Relaxed structures: AuAl2 on InAlAs2(001)

The contact is strained to fit the semiconductor's face, in one or more orientations, and the learned potential PET-MAD chose the terminations. DFT then relaxed each cell, with the semiconductor's middle held.

A periodic cell with two interfaces (Al50As32Au20In20), relaxed in r2SCAN:
122
Lattice="8.3112 0 0 0 8.3112 0 2.0529 1.991 39.7839" pbc="T T T"
As 2.078 0 0
As 6.233 0 0
As 2.078 4.156 0
As 6.233 4.156 0
In 2.078 2.078 1.603
In 6.233 2.078 1.603
In 2.078 6.233 1.603
In 6.233 6.233 1.603
As 4.156 2.078 3.206
As 8.311 2.078 3.206
As 4.156 6.233 3.206
As 8.311 6.233 3.206
Al 4.156 4.156 4.554
Al 8.311 4.156 4.554
Al 4.156 8.311 4.554
Al 8.311 8.311 4.554
As 2.077 4.15 5.904
As 6.233 4.15 5.904
As 2.077 8.306 5.904
As 6.233 8.306 5.904
In 2.076 2.071 7.529
In 6.231 2.071 7.529
In 2.076 6.227 7.528
In 6.231 6.227 7.528
As 4.153 2.065 9.125
As 8.309 2.065 9.125
As 4.153 6.22 9.123
As 8.309 6.22 9.123
Al 4.154 4.142 10.503
Al 8.309 4.142 10.503
Al 4.154 8.296 10.502
Al 8.31 8.296 10.502
As 2.076 4.141 11.847
As 6.231 4.141 11.847
As 2.076 8.288 11.845
As 6.231 8.288 11.845
In 2.072 2.056 13.467
In 6.227 2.056 13.467
In 2.073 6.214 13.483
In 6.228 6.214 13.483
Au 4.15 2.013 15.292
Au 8.306 2.013 15.292
Au 4.15 6.168 15.322
Au 8.306 6.168 15.322
Al 2.072 2.004 16.784
Al 6.228 2.004 16.784
Al 4.149 4.078 16.787
Al 8.305 4.078 16.787
Al 2.072 6.157 16.808
Al 6.228 6.157 16.808
Al 4.149 8.255 16.786
Al 8.305 8.255 16.786
Au 2.071 4.07 18.326
Au 6.227 4.07 18.326
Au 2.071 8.246 18.324
Au 6.227 8.246 18.324
Al 2.071 2.001 19.913
Al 6.227 2.001 19.913
Al 4.149 4.057 19.887
Al 8.305 4.057 19.887
Al 2.071 6.157 19.861
Al 6.226 6.157 19.861
Al 4.149 8.25 19.887
Al 8.305 8.25 19.887
Au 4.149 6.155 21.416
Au 8.304 6.155 21.416
Au 4.149 1.998 21.459
Au 8.305 1.998 21.459
Al 2.071 6.154 22.937
Al 6.226 6.154 22.937
Al 2.072 1.999 22.977
Al 6.227 1.999 22.977
Al 4.149 4.091 22.985
Al 8.305 4.091 22.985
Al 4.149 8.218 22.983
Al 8.305 8.218 22.983
Au 2.071 4.106 24.525
Au 6.227 4.106 24.524
Au 2.072 8.203 24.524
Au 6.227 8.203 24.524
Al 4.149 4.119 26.049
Al 8.304 4.119 26.049
Al 4.149 8.192 26.049
Al 8.305 8.192 26.049
Al 2.071 2 26.068
Al 6.227 2 26.068
Al 2.069 6.155 26.112
Al 6.225 6.155 26.112
Au 4.15 1.999 27.477
Au 8.306 1.999 27.477
Au 4.147 6.156 27.734
Au 8.302 6.156 27.734
Al 2.068 6.158 29.102
Al 6.224 6.158 29.102
In 4.143 3.806 29.418
In 8.298 3.806 29.418
In 4.139 8.505 29.419
In 8.295 8.505 29.419
As 2.063 4.135 31.133
As 6.219 4.135 31.133
As 2.059 8.172 31.134
As 6.215 8.172 31.134
Al 2.06 1.997 32.495
Al 6.216 1.997 32.495
Al 2.06 6.152 32.579
Al 6.215 6.152 32.579
As 4.137 1.992 33.845
As 8.292 1.992 33.845
As 4.137 6.148 33.903
As 8.292 6.148 33.903
In 4.131 4.069 35.486
In 8.286 4.069 35.486
In 4.131 8.224 35.486
In 8.286 8.224 35.486
As 2.053 4.069 37.088
As 6.208 4.069 37.088
As 2.053 8.224 37.088
As 6.208 8.224 37.088
Al 2.053 1.991 38.436
Al 6.208 1.991 38.436
Al 2.053 6.147 38.436
Al 6.208 6.147 38.436

A periodic cell with two interfaces (Al60As39Au28In23), relaxed in r2SCAN:
150
Lattice="4.1556 8.3112 0 -8.3112 4.1556 0 5.9193 1.4483 38.881" pbc="T T T"
As -6.233 4.156 0
As -2.078 4.156 0
As 2.078 4.156 0
As -2.078 8.311 0
As 2.078 8.311 0
In -2.078 2.078 1.603
In -6.233 6.233 1.603
In -2.078 6.233 1.603
In 2.078 6.233 1.603
In -2.078 10.389 1.603
As 0 2.078 3.206
As -4.156 6.233 3.206
As 0 6.233 3.206
As -4.156 10.389 3.206
As 0 10.389 3.206
Al -4.156 4.156 4.554
Al 0 4.156 4.554
Al -4.156 8.311 4.554
Al 0 8.311 4.554
Al 4.156 8.311 4.554
As -2.079 4.144 5.908
As 2.071 4.149 5.911
As -6.234 4.162 5.91
As -2.079 8.301 5.902
As 2.082 8.305 5.913
In -2.069 2.069 7.521
In -6.249 6.235 7.529
In -2.097 6.221 7.509
In 2.069 6.223 7.52
In -2.075 10.385 7.494
As -4.167 6.216 9.131
As 4.169 6.169 9.1
As -0.028 6.272 9.117
As -0.003 10.372 9.11
As -0.009 2.077 9.159
Al 4.112 8.243 10.434
Al -4.172 4.125 10.456
Al 0.046 4.205 10.462
Al -4.103 8.27 10.516
Al -0.063 8.336 10.516
As -2.079 4.235 11.808
As 2.12 4.255 11.821
As 2.039 8.18 11.8
As -2.126 12.323 11.784
As -2.078 8.31 12.001
In 2.041 2.055 13.201
In 2.271 10.331 13.226
In -1.554 6.243 13.704
In 2.121 6.23 13.659
In -2.512 10.445 13.69
Au -3.808 4.555 13.983
Au 0.062 2.113 15.228
Au 0.327 5.148 15.53
Au 3.88 7.407 15.516
Au 2.961 1.771 15.716
Au -2.041 8.411 15.652
Au 1.28 10.851 15.678
Al 2.1 6.287 17.025
Al 1.658 3.463 17.086
Al -4.108 4.223 17.121
Al -0.837 6.716 17.139
Al 5.445 8.763 17.143
Al 2.572 9.125 17.063
Al -0.349 9.646 17.123
Al -1.213 3.821 17.161
Al 5.037 5.893 17.172
Al -3.717 7.131 17.165
Au 0.034 2.132 18.645
Au 3.342 4.672 18.624
Au 0.869 7.941 18.591
Au -1.607 11.263 18.648
Au -2.463 5.482 18.663
Al 1.696 3.387 20.174
Al -1.23 3.797 20.17
Al 5.029 5.881 20.199
Al 2.096 6.309 20.176
Al -0.787 6.712 20.182
Al -3.713 7.155 20.175
Al 5.462 8.786 20.167
Al 2.511 9.209 20.162
Al -0.362 9.606 20.185
Al 0.043 12.518 20.189
Au 2.968 1.719 21.716
Au 0.434 5.047 21.707
Au 3.77 7.555 21.691
Au -2.024 8.368 21.724
Au 1.274 10.86 21.743
Al 1.7 3.385 23.213
Al 5.038 5.903 23.236
Al 2.09 6.322 23.218
Al 5.458 8.759 23.242
Al -1.217 3.799 23.261
Al -0.778 6.721 23.286
Al -3.689 7.127 23.255
Al 2.517 9.18 23.253
Al -0.378 9.614 23.306
Al 0.037 12.527 23.286
Au 3.34 4.688 24.72
Au 4.202 10.397 24.732
Au 6.68 7.132 24.831
Au 0.899 7.958 24.842
Au -2.449 5.463 24.856
Al 4.576 3.035 26.195
Al 1.672 3.406 26.194
Al -1.138 3.765 26.233
Al 4.98 5.94 26.299
Al 2.171 6.314 26.324
Al -0.744 6.693 26.341
Al 5.384 8.772 26.401
Al 2.613 9.151 26.393
Al -0.314 9.654 26.369
Al -0.015 12.554 26.354
Au 2.911 1.871 27.748
Au -2.085 8.421 27.712
Au 0.51 4.994 27.808
Au 1.416 10.881 27.786
Au 3.781 7.426 28.075
In 3.584 4.52 28.84
In -0.206 7.235 29.292
In 7.978 8.127 29.362
Au 1.365 3.562 30.123
As 5.595 7.654 30.239
As 2.247 11.822 30.204
As 2.106 7.761 30.257
As 5.734 3.582 30.436
Al 5.812 9.814 31.549
Al -2.421 5.535 31.62
Al 1.777 5.619 31.573
Al 1.849 9.816 31.623
Al 5.924 5.677 31.706
As 7.935 9.747 32.934
As -0.315 5.611 32.955
As 3.813 5.588 33
As -0.262 9.778 32.965
As 3.852 9.763 33.041
In 3.841 3.526 34.583
In -0.314 7.682 34.583
In 3.841 7.682 34.583
In 7.997 7.682 34.583
In 3.841 11.837 34.583
As 1.764 3.526 36.186
As 5.919 3.526 36.186
As 1.764 7.682 36.186
As 5.919 7.682 36.186
As 1.764 11.837 36.186
Al -2.392 5.604 37.533
Al 1.764 5.604 37.533
Al 5.919 5.604 37.533
Al 1.764 9.76 37.533
Al 5.919 9.76 37.533
